Relaxed structures from a DFT study of Bi on Sn's site in Zn2SnO4 (P4122)

They can include metastable forms and reference structures, such as a clean host or a free molecule. Learned potentials proposed many of the starting structures, and made any amorphous part.

A periodic cell (BiO160Sn39Zn80, atomic moments summing to 0.8 μB), relaxed in r2SCAN:
280
Lattice="6.133 12.266 -8.6148 6.133 12.266 8.6148 12.266 -6.133 -8.6148" pbc="T T T"
Zn 17.025 6.133 -15.076
O 18.348 7.701 -15.129
O 16.813 3.203 -13
O 16.831 6.074 -12.975
O 16.823 9.339 -13.004
Sn 15.328 4.702 -12.923
O 13.83 6.075 -12.867
Zn 18.397 10.893 -12.915
O 13.851 9.332 -12.844
O 19.971 9.346 -12.826
Zn 16.846 7.693 -11.85
O 15.19 4.557 -10.852
O 15.195 10.685 -10.854
Zn 13.643 0.003 -10.77
Sn 13.698 3.066 -10.771
O 12.325 4.566 -10.823
Zn 13.642 6.13 -10.767
Sn 13.708 9.19 -10.775
Sn 19.831 9.202 -10.76
O 12.336 10.688 -10.837
O 18.458 10.702 -10.816
Zn 19.776 12.268 -10.766
O 12.324 1.569 -10.715
O 15.194 1.579 -10.687
O 12.326 7.697 -10.714
O 15.199 7.705 -10.686
O 18.459 7.699 -10.712
O 18.458 13.832 -10.714
O 21.33 13.847 -10.686
Zn 10.708 4.571 -9.694
Zn 16.835 4.58 -9.697
Zn 10.729 10.648 -9.711
Zn 16.837 10.711 -9.696
O 13.742 -3.151 -8.724
O 13.832 0.067 -8.67
O 13.842 2.93 -8.701
O 13.834 6.192 -8.669
O 7.712 9.037 -8.697
O 13.844 9.059 -8.702
O 7.553 12.212 -8.708
O 13.854 12.325 -8.669
O 19.971 12.327 -8.668
O 19.979 15.192 -8.7
Zn 12.228 -4.738 -8.633
O 10.702 0.057 -8.559
Zn 12.265 1.378 -8.615
Sn 15.333 1.439 -8.618
O 10.705 6.18 -8.557
O 16.833 6.192 -8.56
Sn 9.204 7.547 -8.613
Zn 12.269 7.504 -8.612
Zn 18.399 7.508 -8.612
Sn 15.334 7.566 -8.616
O 16.843 12.325 -8.563
Zn 18.407 13.641 -8.611
Zn 12.308 13.664 -8.585
Sn 15.35 13.702 -8.622
Sn 21.471 13.701 -8.618
O 10.69 2.926 -8.53
O 10.691 9.038 -8.527
O 16.82 9.062 -8.534
O 10.847 12.212 -8.514
O 16.831 15.198 -8.533
Zn 13.819 -1.54 -7.53
Zn 7.689 4.566 -7.542
Zn 13.819 4.572 -7.543
Zn 7.663 10.646 -7.514
Zn 13.82 10.705 -7.544
Zn 19.955 10.708 -7.541
Zn 19.953 16.836 -7.543
O 9.342 -4.558 -6.539
Sn 10.835 -3.065 -6.459
Zn 10.889 0 -6.459
O 9.342 1.575 -6.544
O 12.207 1.566 -6.514
O 15.47 1.577 -6.547
Sn 10.834 3.066 -6.461
Zn 10.889 6.129 -6.457
Zn 17.021 6.133 -6.461
O 6.073 7.701 -6.513
O 9.338 7.706 -6.543
O 12.205 7.694 -6.512
O 15.471 7.71 -6.546
O 18.337 7.701 -6.516
Sn 4.69 9.195 -6.455
Sn 10.831 9.196 -6.458
Sn 16.964 9.202 -6.465
Zn 17.019 12.268 -6.464
O 12.233 13.84 -6.49
O 15.481 13.846 -6.548
O 18.342 13.834 -6.514
O 21.604 13.84 -6.546
Sn 16.97 15.335 -6.461
Zn 17.022 18.398 -6.46
O 9.337 -1.579 -6.377
O 12.205 -1.562 -6.396
O 9.337 4.551 -6.378
O 12.208 4.565 -6.406
O 15.467 4.554 -6.381
O 6.061 10.692 -6.386
O 9.332 10.684 -6.377
O 12.224 10.676 -6.382
O 15.467 10.688 -6.379
O 18.335 10.704 -6.415
Zn 10.949 12.266 -6.4
O 9.39 13.838 -6.402
Sn 10.861 15.347 -6.429
O 15.473 16.82 -6.375
O 18.342 16.834 -6.406
O 21.598 16.819 -6.376
O 12.224 16.852 -6.379
Zn 7.695 1.552 -5.391
Zn 13.827 1.555 -5.388
Zn 7.692 7.684 -5.387
Zn 13.826 7.686 -5.391
Zn 13.854 13.825 -5.368
Zn 19.96 13.824 -5.389
Zn 19.96 19.952 -5.39
Zn 7.678 13.828 -5.348
O 10.699 -0.059 -4.358
O 4.559 3.211 -4.399
O 10.689 3.205 -4.391
O 16.815 3.201 -4.398
O 4.566 6.074 -4.363
O 10.697 6.069 -4.359
O 16.829 6.067 -4.365
O 10.681 9.33 -4.388
O 16.816 9.338 -4.396
O 16.824 12.211 -4.367
O 10.703 15.492 -4.361
O 16.824 15.472 -4.391
O 10.696 18.346 -4.357
O 16.835 18.338 -4.36
Zn 6.139 -1.382 -4.314
Sn 9.2 -1.433 -4.308
O 7.7 -0.06 -4.252
Sn 9.197 4.695 -4.308
Sn 15.328 4.697 -4.311
Zn 6.132 4.757 -4.31
Zn 12.264 4.756 -4.307
O 7.699 6.071 -4.254
O 13.831 6.073 -4.254
Sn 9.195 10.828 -4.305
Sn 15.331 10.829 -4.308
Zn 6.125 10.885 -4.296
Zn 12.274 10.865 -4.291
Zn 18.395 10.904 -4.323
O 10.711 12.187 -4.33
O 19.967 12.213 -4.255
Sn 9.198 16.971 -4.299
Zn 12.267 17.037 -4.284
Sn 15.334 16.965 -4.305
Zn 18.399 17.022 -4.307
O 13.831 -0.055 -4.25
O 7.71 3.199 -4.226
O 13.841 3.202 -4.225
O 7.708 9.332 -4.222
O 13.847 9.328 -4.218
O 19.96 9.355 -4.249
O 7.694 12.198 -4.241
O 13.832 12.202 -4.248
O 13.85 15.471 -4.216
O 19.975 15.471 -4.225
O 13.839 18.343 -4.245
Zn 4.586 1.563 -3.256
Zn 10.712 1.561 -3.235
Zn 4.576 7.691 -3.232
Zn 10.706 7.686 -3.229
Zn 16.814 7.689 -3.247
Zn 10.71 13.826 -3.228
Zn 16.844 13.826 -3.235
Zn 10.714 19.964 -3.232
Zn 16.846 19.957 -3.236
O 2.875 1.573 -2.203
Sn 7.563 3.063 -2.156
Sn 13.698 3.065 -2.155
O 2.923 4.551 -2.241
O 6.194 4.566 -2.215
O 9.058 4.552 -2.239
O 12.323 4.565 -2.209
O 15.19 4.555 -2.239
Zn 7.509 6.13 -2.153
Zn 13.639 6.13 -2.154
Sn 7.564 9.194 -2.153
Sn 19.801 9.213 -2.181
O 6.19 10.695 -2.203
O 9.057 10.683 -2.234
O 12.327 10.694 -2.199
O 15.19 10.684 -2.237
O 18.44 10.72 -2.231
Zn 13.643 12.263 -2.152
O 9.058 16.826 -2.229
O 12.332 16.834 -2.195
O 15.196 16.82 -2.234
Sn 13.704 21.462 -2.152
Zn 7.505 -0.003 -2.149
O 6.183 1.565 -2.093
O 9.061 1.577 -2.075
O 6.19 7.695 -2.098
O 9.059 7.706 -2.069
O 12.321 7.696 -2.099
O 15.186 7.705 -2.065
O 18.43 7.707 -2.117
Sn 13.698 9.194 -2.15
Zn 7.508 12.262 -2.147
O 9.06 13.845 -2.069
O 12.328 13.831 -2.097
O 15.198 13.842 -2.069
Sn 13.703 15.331 -2.149
Zn 13.648 18.4 -2.15
O 12.328 19.963 -2.098
O 15.202 19.975 -2.067
Zn 4.577 4.59 -1.083
Zn 10.704 4.578 -1.084
Zn 16.837 4.578 -1.081
Zn 10.703 10.709 -1.08
Zn 16.836 10.712 -1.083
Zn 10.706 16.845 -1.08
O 7.728 2.93 -0.084
O 7.698 6.19 -0.052
O 13.821 6.189 -0.052
O 7.71 9.056 -0.082
O 13.836 9.058 -0.079
O 7.7 12.324 -0.051
O 13.835 12.323 -0.053
O 7.71 15.191 -0.078
O 13.847 15.187 -0.081
O 13.833 18.449 -0.052
Bi 3.067 1.351 0.005
Zn 6.134 7.509 0.002
Zn 12.259 7.509 -0.001
Sn 9.198 7.563 0.001
Sn 15.318 7.563 0.008
Zn 12.268 13.639 0
Sn 9.201 13.698 0
Sn 15.336 13.695 0
Zn 12.269 19.772 0.001
O 4.656 2.983 0.116
O 4.566 6.199 0.056
O 10.697 6.189 0.054
O 16.814 6.19 0.057
O 4.553 9.065 0.079
O 10.685 9.06 0.083
O 16.803 9.063 0.086
O 10.7 12.324 0.053
O 10.688 15.194 0.08
O 10.703 18.46 0.053
O 10.69 21.33 0.087
Zn 7.691 4.575 1.08
Zn 7.689 10.703 1.073
Zn 13.822 10.705 1.074
O 6.074 7.703 2.101
O 9.341 7.707 2.07
O 12.206 7.698 2.1
Sn 4.695 9.2 2.147
O 9.341 13.844 2.07
O 12.207 13.832 2.099
Sn 10.834 15.335 2.148
O 3.207 4.551 2.245
Zn 4.758 6.137 2.157
Sn 10.833 9.198 2.152
O 6.071 10.696 2.2
O 9.337 10.683 2.236
O 12.208 10.697 2.206
Zn 10.889 12.264 2.152
O 9.339 16.823 2.232
O 12.208 16.833 2.205
Zn 10.891 18.398 2.152
Zn 7.695 7.685 3.225
Zn 7.693 13.822 3.224
O 10.69 9.336 4.223
O 10.704 12.199 4.248
Sn 9.201 10.83 4.308
Zn 6.127 10.864 4.293
O 7.686 12.189 4.336
Sn 9.198 16.968 4.302
O 7.719 9.329 4.393
O 6.176 10.677 6.385
O 9.065 10.688 6.382
Zn 7.448 12.268 6.407

A periodic cell (BiO64Sn15Zn32, charge +1), relaxed in HSE06:
112
Lattice="6.133 6.133 -8.6148 6.133 -6.133 -8.6148 -6.133 6.133 -8.6148" pbc="T T T"
Zn 4.745 6.131 -23.694
O 4.549 3.201 -21.633
O 4.56 6.061 -21.589
Zn 6.13 4.747 -21.538
O 7.717 3.202 -21.446
O 2.923 4.535 -19.485
Sn 7.575 3.067 -19.386
O 6.206 4.558 -19.437
O 2.931 1.582 -19.31
O 6.203 1.574 -19.318
O 9.061 1.584 -19.292
O 2.93 7.723 -19.291
Zn 4.579 4.62 -18.339
O 1.553 0.055 -17.283
O 7.709 0.068 -17.279
O 1.578 2.941 -17.33
O 7.716 2.929 -17.321
O 1.575 6.206 -17.285
O 1.587 9.066 -17.326
O 4.579 0.055 -17.184
O 10.689 0.069 -17.187
Bi 3.068 1.438 -17.228
Zn 6.182 1.396 -17.214
Sn 9.198 1.439 -17.233
O 4.557 6.206 -17.18
Sn 3.066 7.576 -17.231
O 4.555 2.943 -17.137
Zn 1.553 4.619 -16.127
Zn 1.551 10.658 -16.118
O 3.201 1.58 -15.152
O 9.338 1.584 -15.175
O 3.202 7.723 -15.173
O -0.072 1.575 -15.147
O 6.057 1.576 -15.13
Sn -1.443 3.068 -15.078
Sn 4.712 3.082 -15.053
Zn -1.387 6.134 -15.082
Zn 4.748 6.143 -15.076
O -0.073 7.708 -15.128
Sn -1.444 9.197 -15.081
O 3.211 -1.57 -14.987
O 9.338 -1.585 -14.988
Zn 4.787 -0.006 -15.028
O 3.208 4.535 -14.982
O -0.074 4.559 -15.029
O 6.067 4.568 -15.031
O -0.077 10.693 -15.027
Zn 1.507 1.554 -13.965
Zn 7.703 1.555 -13.994
Zn 1.553 7.686 -14.001
O 4.548 -2.927 -13.017
O 4.558 -0.07 -12.967
O -1.586 3.202 -13.018
O 4.548 3.199 -13.01
O -1.572 6.057 -12.977
O 4.56 6.057 -12.976
Sn 3.065 -1.443 -12.922
Zn 6.131 -1.381 -12.925
Sn 9.203 -1.439 -12.935
O 1.57 -0.076 -12.873
O 7.705 -0.075 -12.874
Zn 0.001 4.747 -12.927
Sn 3.064 4.692 -12.919
Zn 6.133 4.751 -12.926
O 1.573 6.06 -12.875
O 7.717 -2.932 -12.84
O 1.583 3.202 -12.831
O 7.716 3.206 -12.833
Zn -1.508 7.687 -11.884
Zn 4.563 7.688 -11.857
Zn -1.554 1.554 -11.848
Zn 4.577 1.553 -11.83
O 2.926 -1.585 -10.864
O 2.926 4.548 -10.864
O -3.212 4.563 -10.864
Sn 7.55 -3.05 -10.798
O 6.197 -1.564 -10.82
Zn 1.386 0.002 -10.768
Zn 7.517 0.01 -10.774
Sn 1.442 3.064 -10.769
Sn 7.572 3.069 -10.773
O 0.076 4.56 -10.824
O 6.2 4.559 -10.821
Zn 1.388 6.131 -10.771
O 6.208 -4.557 -10.72
O 0.072 1.574 -10.721
O 2.929 1.585 -10.675
O 6.209 1.576 -10.718
Zn 4.566 -1.546 -9.691
Zn -1.551 4.525 -9.732
Zn 4.569 4.57 -9.693
O 1.574 0.074 -8.669
O 1.585 2.929 -8.711
Zn 6.082 -4.735 -8.636
O 4.559 0.073 -8.566
Zn 0.003 1.383 -8.617
Sn 3.067 1.442 -8.616
Zn 6.129 1.383 -8.617
O 4.549 -3.204 -8.528
O -1.587 2.933 -8.525
O 4.548 2.93 -8.525
Zn 1.565 -1.545 -7.544
Zn 1.562 4.569 -7.543
O 3.203 1.584 -6.558
O -0.077 1.576 -6.518
Sn -1.441 3.068 -6.463
O 3.205 -1.586 -6.372
O -0.069 4.559 -6.415
Zn 1.555 1.553 -5.404
Sn 3.067 -1.443 -4.315
O 1.574 -0.07 -4.268
Zn 1.343 -0.007 -2.207

A periodic cell (BiO64Sn15Zn32, net moment 1 μB), relaxed in HSE06:
112
Lattice="6.133 6.133 -8.6148 6.133 -6.133 -8.6148 -6.133 6.133 -8.6148" pbc="T T T"
Zn 4.753 6.13 -23.691
O 4.546 3.202 -21.63
O 4.56 6.059 -21.585
Sn 3.069 4.691 -21.538
Zn 6.127 4.742 -21.53
O 7.714 3.195 -21.439
Zn 4.582 7.682 -20.456
O 2.93 4.539 -19.477
O 2.884 1.575 -19.411
Sn 7.569 3.06 -19.379
O 6.208 4.558 -19.435
O 6.195 1.57 -19.326
O 9.053 1.58 -19.287
O 2.936 7.715 -19.283
Zn 4.585 4.586 -18.306
O 7.715 0.071 -17.274
O 7.725 2.932 -17.318
O 1.49 2.975 -17.344
O 1.571 6.202 -17.28
O 1.584 9.042 -17.321
O 10.684 0.071 -17.177
Bi 3.069 1.361 -17.225
Zn 6.166 1.402 -17.203
Sn 9.199 1.442 -17.227
O 4.562 6.201 -17.172
Sn 3.067 7.559 -17.225
O 4.691 -0.037 -17.138
O 4.643 2.976 -17.109
Zn 1.549 4.585 -16.146
Zn 1.531 10.648 -16.127
O 9.346 1.58 -15.166
O 3.196 7.715 -15.167
O -0.064 1.571 -15.125
O 6.084 1.577 -15.103
Sn -1.437 3.062 -15.071
Sn 4.714 3.072 -15.054
Zn -1.387 6.127 -15.076
Zn 4.748 6.133 -15.07
O -0.079 7.705 -15.123
Sn -1.453 9.195 -15.072
O 3.194 -1.587 -14.982
O 9.333 -1.586 -14.981
Zn 4.799 0.001 -15.02
O 3.247 1.574 -15.041
O 3.203 4.538 -14.974
O -0.074 4.558 -15.017
O 6.071 4.571 -15.006
O -0.085 10.682 -15.009
Zn 1.543 1.552 -13.964
Zn 7.714 1.553 -13.983
Zn 1.55 7.682 -13.995
O 4.534 -2.937 -13.016
O -1.581 3.195 -13.011
O 4.559 3.215 -12.997
O -1.568 6.049 -12.977
O 4.554 6.059 -12.972
Sn 3.063 -1.448 -12.919
Zn 6.136 -1.392 -12.917
O 1.568 -0.084 -12.86
O 4.563 -0.086 -12.949
O 7.712 -0.073 -12.864
Sn -3.063 4.684 -12.918
Zn 0.006 4.742 -12.922
Sn 3.063 4.692 -12.913
Zn 6.131 4.739 -12.92
O 1.572 6.06 -12.867
O 7.705 -2.918 -12.841
O 1.587 3.202 -12.821
O 7.731 3.196 -12.821
Zn -1.544 7.685 -11.873
Zn 4.552 7.686 -11.854
Zn 4.584 1.556 -11.842
O 2.926 -1.592 -10.859
O -3.194 4.546 -10.855
O 2.933 4.547 -10.855
Sn 7.55 -3.059 -10.785
O 6.193 -1.561 -10.831
Zn 1.388 -0.006 -10.761
Zn 7.518 0 -10.767
Sn 1.453 3.062 -10.764
Sn 7.581 3.065 -10.766
O 0.085 4.549 -10.828
O 6.197 4.541 -10.831
Zn 1.379 6.13 -10.76
O 6.182 -4.555 -10.734
O 0.079 1.572 -10.714
O 2.936 1.58 -10.671
O 6.211 1.573 -10.715
Zn 4.575 -1.555 -9.692
Zn -1.53 4.516 -9.71
Zn 4.581 4.577 -9.687
O 1.574 0.07 -8.66
O 1.586 2.929 -8.705
O -4.69 6.097 -8.699
Zn 6.101 -4.731 -8.631
O 4.557 0.07 -8.562
Zn 0.001 1.38 -8.609
Sn 3.066 1.439 -8.611
Zn 6.13 1.379 -8.614
O 4.54 -3.201 -8.517
O -1.584 2.909 -8.516
O 4.546 2.928 -8.517
Zn 1.557 -1.555 -7.53
Zn 1.551 4.578 -7.535
O 3.197 1.581 -6.552
O -0.078 1.572 -6.507
Sn -1.448 3.063 -6.457
O 3.206 -1.592 -6.363
O -0.065 4.541 -6.391
Zn 1.549 1.555 -5.381
O 1.57 -0.086 -4.273
Zn 1.33 0 -2.203

A periodic cell (BiO64Sn15Zn32, charge -1), relaxed in HSE06:
112
Lattice="6.133 6.133 -8.6148 6.133 -6.133 -8.6148 -6.133 6.133 -8.6148" pbc="T T T"
Zn 4.759 6.135 -23.695
O 6.039 4.546 -23.612
O 4.542 3.208 -21.635
O 4.558 6.063 -21.585
Sn 3.064 4.694 -21.529
Zn 6.125 4.745 -21.529
O 7.709 3.194 -21.441
O 2.934 4.546 -19.471
Sn 7.559 3.062 -19.379
O 6.208 4.566 -19.441
O 6.187 1.572 -19.342
O 9.043 1.582 -19.289
O 2.942 7.712 -19.283
Zn 4.592 4.569 -18.286
O 1.4 3.015 -17.365
O 7.724 0.074 -17.279
O 7.735 2.937 -17.321
O 1.567 6.206 -17.28
O 1.58 9.03 -17.32
O 10.678 0.075 -17.173
Bi 3.07 1.299 -17.232
Zn 6.149 1.399 -17.2
Sn 9.201 1.447 -17.226
O 4.565 6.205 -17.17
Sn 3.066 7.555 -17.224
O 4.736 3.017 -17.087
Zn 1.539 4.567 -16.166
Zn 7.681 4.573 -16.138
Zn 1.508 10.655 -16.142
O 9.354 1.582 -15.162
O 3.191 7.712 -15.166
O -0.056 1.572 -15.11
O 6.106 1.582 -15.085
Sn -1.428 3.061 -15.072
Sn 4.717 3.071 -15.055
Zn -1.389 6.127 -15.074
Zn 4.748 6.127 -15.07
O -0.083 7.706 -15.123
Sn -1.46 9.194 -15.074
O 9.328 -1.584 -14.979
Zn 4.807 0.008 -15.025
O 3.292 1.572 -14.96
O 3.197 4.546 -14.981
O -0.077 4.565 -15.011
O 6.079 4.58 -14.987
Zn 1.58 1.556 -13.973
Zn 7.722 1.556 -13.981
Zn 1.547 7.682 -13.995
O 4.517 -2.944 -13.019
O -1.578 3.194 -13.011
O 4.573 3.23 -12.984
O -1.566 6.05 -12.981
O 4.547 6.068 -12.976
O 7.691 -2.9 -12.853
Sn 3.06 -1.446 -12.924
Zn 6.14 -1.389 -12.918
O 1.566 -0.083 -12.856
O 4.567 -0.096 -12.94
O 7.719 -0.063 -12.86
Sn -3.06 4.688 -12.912
Zn 0.008 4.743 -12.923
Sn 3.068 4.692 -12.923
Zn 6.127 4.739 -12.921
O 1.574 6.062 -12.866
O 1.59 3.206 -12.819
O 7.747 3.19 -12.816
Zn 4.591 1.56 -11.857
Zn -1.578 7.69 -11.868
Zn 4.541 7.688 -11.856
Zn -1.547 1.55 -11.841
O 2.924 -1.594 -10.86
O -3.178 4.535 -10.852
O 2.939 4.548 -10.858
O 6.192 4.529 -10.851
O -3.296 7.706 -10.889
O 6.157 -4.55 -10.752
Sn 7.546 -3.062 -10.782
O 6.186 -1.552 -10.85
Zn 1.39 -0.007 -10.762
Zn 7.519 -0.005 -10.765
Sn 1.46 3.062 -10.766
Sn 7.588 3.067 -10.762
O 0.093 4.544 -10.84
Zn 1.37 6.135 -10.757
O 0.084 1.573 -10.712
O 2.94 1.581 -10.67
O 6.214 1.574 -10.719
Zn 4.584 -1.56 -9.698
Zn -1.507 4.519 -9.695
Zn 4.594 4.592 -9.69
O 1.576 0.071 -8.658
O 1.587 2.933 -8.703
O -4.772 6.035 -8.73
Zn 6.124 -4.732 -8.629
O 4.557 0.071 -8.562
Zn 0.001 1.381 -8.605
Sn 3.067 1.441 -8.609
Zn 6.13 1.382 -8.617
O 4.531 -3.194 -8.516
O -1.58 2.896 -8.515
O 4.546 2.934 -8.52
O -1.355 6.03 -8.49
Zn 1.538 4.592 -7.532
O -0.081 1.573 -6.501
O 3.192 1.581 -6.55
Sn -1.454 3.066 -6.458
O 3.207 -1.594 -6.361
O -2.953 4.535 -6.369
O -0.059 4.529 -6.369
Zn 1.542 1.56 -5.362
O 1.564 -0.097 -4.282
Zn 1.318 0.011 -2.198

A periodic cell (BiO64Sn15Zn32, charge +1), relaxed in DD-RSH-CAM:
112
Lattice="6.133 6.133 -8.6148 6.133 -6.133 -8.6148 -6.133 6.133 -8.6148" pbc="T T T"
Zn 4.733 6.131 -23.693
O 4.539 3.203 -21.646
O 4.553 6.042 -21.587
Zn 6.131 4.734 -21.538
O 7.726 3.202 -21.435
O 2.924 4.529 -19.493
Sn 7.585 3.067 -19.387
O 6.223 4.552 -19.435
O 2.931 1.594 -19.297
O 6.22 1.58 -19.323
O 9.061 1.593 -19.28
O 2.93 7.731 -19.281
Zn 4.586 4.627 -18.338
O 1.563 0.078 -17.28
O 7.715 0.086 -17.278
O 1.592 2.937 -17.343
O 7.724 2.927 -17.334
O 1.581 6.225 -17.282
O 1.595 9.066 -17.336
O 4.569 0.077 -17.186
O 10.683 0.086 -17.187
Bi 3.067 1.442 -17.231
Zn 6.183 1.407 -17.216
Sn 9.199 1.447 -17.232
O 4.551 6.225 -17.182
Sn 3.066 7.585 -17.233
O 4.541 2.939 -17.123
Zn 1.547 4.626 -16.127
Zn 1.545 10.664 -16.12
O 3.201 1.592 -15.166
O 9.337 1.593 -15.185
O 3.202 7.731 -15.185
O -0.088 1.58 -15.142
O 6.038 1.583 -15.131
Sn -1.453 3.067 -15.078
Sn 4.705 3.084 -15.053
Zn -1.398 6.133 -15.082
Zn 4.738 6.143 -15.076
O -0.09 7.714 -15.127
Sn -1.452 9.198 -15.081
O 3.21 -1.581 -14.975
O 9.338 -1.593 -14.975
Zn 4.776 -0.007 -15.029
O 3.207 4.528 -14.971
O -0.091 4.552 -15.03
O 6.05 4.563 -15.032
O -0.093 10.687 -15.028
Zn 1.501 1.548 -13.962
Zn 7.695 1.55 -13.993
Zn 1.548 7.681 -14.001
O 4.541 -2.927 -13.03
O 4.552 -0.088 -12.968
O -1.594 3.202 -13.03
O 4.539 3.201 -13.023
O -1.578 6.039 -12.976
O 4.554 6.041 -12.975
Sn 3.065 -1.451 -12.921
Zn 6.131 -1.394 -12.924
Sn 9.2 -1.447 -12.931
O 1.577 -0.094 -12.874
O 7.71 -0.092 -12.876
Zn 0.001 4.734 -12.927
Sn 3.064 4.686 -12.918
Zn 6.133 4.738 -12.926
O 1.578 6.042 -12.878
O 7.725 -2.932 -12.829
O 1.593 3.202 -12.819
O 7.724 3.206 -12.82
Zn -1.503 7.682 -11.888
Zn 4.57 7.683 -11.857
Zn -1.549 1.548 -11.849
Zn 4.582 1.547 -11.833
O 2.927 -1.594 -10.874
O 2.927 4.54 -10.875
O -3.211 4.553 -10.875
Sn 7.56 -3.047 -10.799
O 6.214 -1.57 -10.819
Zn 1.397 0.001 -10.768
Zn 7.527 0.01 -10.774
Sn 1.451 3.065 -10.768
Sn 7.581 3.067 -10.771
O 0.092 4.553 -10.822
O 6.219 4.552 -10.819
Zn 1.399 6.131 -10.772
O 6.227 -4.55 -10.72
O 0.089 1.58 -10.723
O 2.929 1.593 -10.667
O 6.224 1.582 -10.719
Zn 4.573 -1.54 -9.69
Zn -1.546 4.531 -9.73
Zn 4.575 4.575 -9.692
O 1.58 0.091 -8.668
O 1.593 2.929 -8.721
Zn 6.082 -4.726 -8.634
O 4.552 0.092 -8.567
Zn 0.003 1.396 -8.617
Zn 6.129 1.396 -8.618
Sn 3.065 1.45 -8.618
O 4.541 -3.206 -8.516
O -1.596 2.933 -8.514
O 4.54 2.928 -8.514
Zn 1.559 -1.541 -7.545
Zn 1.556 4.575 -7.543
O 3.204 1.592 -6.569
O -0.092 1.582 -6.516
Sn -1.449 3.067 -6.465
O 3.204 -1.595 -6.361
O -0.087 4.553 -6.416
Zn 1.55 1.547 -5.403
Sn 3.067 -1.452 -4.314
O 1.58 -0.088 -4.267
Zn 1.354 -0.008 -2.206

A periodic cell (BiO64Sn15Zn32, net moment 1 μB), relaxed in DD-RSH-CAM:
112
Lattice="6.133 6.133 -8.6148 6.133 -6.133 -8.6148 -6.133 6.133 -8.6148" pbc="T T T"
Zn 4.743 6.13 -23.691
O 4.536 3.202 -21.642
O 4.554 6.04 -21.583
Sn 3.067 4.683 -21.535
Zn 6.128 4.73 -21.53
O 7.723 3.195 -21.429
Zn 4.589 7.675 -20.457
O 2.928 4.532 -19.486
O 2.882 1.585 -19.399
Sn 7.576 3.061 -19.381
O 6.224 4.552 -19.434
O 6.213 1.577 -19.329
O 9.053 1.589 -19.276
O 2.936 7.723 -19.274
Zn 4.593 4.593 -18.304
O 1.496 2.977 -17.359
O 7.72 0.087 -17.273
O 7.733 2.929 -17.33
O 1.577 6.22 -17.278
O 1.591 9.043 -17.331
O 10.678 0.087 -17.179
Bi 3.067 1.365 -17.226
Zn 6.169 1.413 -17.203
Sn 9.199 1.447 -17.226
O 4.555 6.22 -17.174
Sn 3.066 7.57 -17.226
O 4.678 -0.015 -17.142
O 4.637 2.978 -17.093
Zn 1.539 4.593 -16.148
Zn 1.523 10.655 -16.128
O 9.346 1.589 -15.176
O 3.197 7.723 -15.178
O -0.081 1.577 -15.122
O 3.25 1.584 -15.052
O 6.067 1.584 -15.101
Sn -1.444 3.062 -15.07
Zn -1.398 6.126 -15.075
Zn 4.737 6.133 -15.069
O -0.096 7.71 -15.121
Sn -1.46 9.194 -15.072
O 3.194 -1.598 -14.969
O 9.333 -1.595 -14.969
Zn 4.79 0 -15.019
Sn 4.708 3.075 -15.049
O 3.204 4.531 -14.965
O -0.091 4.552 -15.018
O 6.057 4.566 -15.004
O -0.101 10.675 -15.011
Zn 1.54 1.546 -13.963
Zn 7.707 1.548 -13.983
Zn 1.544 7.675 -13.995
O 4.525 -2.937 -13.027
O -1.59 3.195 -13.022
O 4.554 3.215 -13.004
O -1.575 6.033 -12.975
O 4.548 6.043 -12.971
Sn 3.062 -1.455 -12.919
Zn 6.136 -1.403 -12.918
O 1.575 -0.1 -12.861
O 4.557 -0.103 -12.95
O 7.718 -0.089 -12.866
Sn -3.062 4.678 -12.917
Zn 0.005 4.73 -12.922
Sn 3.066 4.683 -12.917
Zn 6.13 4.729 -12.919
O 1.579 6.04 -12.869
O 7.711 -2.917 -12.833
O 1.596 3.202 -12.809
O 7.74 3.196 -12.809
Zn -1.541 7.679 -11.874
Zn 4.559 7.68 -11.854
Zn 4.591 1.548 -11.841
O 2.926 -1.602 -10.87
O -3.194 4.535 -10.867
O 2.933 4.538 -10.868
Sn 7.557 -3.057 -10.789
O 6.208 -1.567 -10.832
Zn 1.398 -0.007 -10.762
Zn 7.529 0 -10.767
Sn 1.46 3.061 -10.764
Sn 7.589 3.065 -10.763
O 0.101 4.542 -10.826
O 6.215 4.537 -10.829
Zn 1.39 6.13 -10.761
O 6.199 -4.549 -10.736
O 0.096 1.577 -10.716
O 2.935 1.588 -10.66
O 6.228 1.578 -10.716
Zn 4.581 -1.55 -9.691
Zn -1.523 4.522 -9.709
Zn 4.586 4.582 -9.688
O 1.58 0.087 -8.659
O 1.595 2.927 -8.715
O -4.678 6.119 -8.695
Zn 6.097 -4.72 -8.632
O 4.552 0.087 -8.562
Zn 0.001 1.391 -8.608
Sn 3.066 1.445 -8.611
Zn 6.131 1.391 -8.614
O 4.532 -3.204 -8.507
O -1.592 2.91 -8.506
O 4.538 2.927 -8.506
Zn 1.551 -1.55 -7.531
Zn 1.546 4.582 -7.534
O 3.198 1.588 -6.562
O -0.096 1.578 -6.505
Sn -1.456 3.065 -6.459
O 3.206 -1.602 -6.352
O -0.083 4.537 -6.392
Zn 1.542 1.548 -5.381
O 1.576 -0.103 -4.272
Zn 1.342 0 -2.203
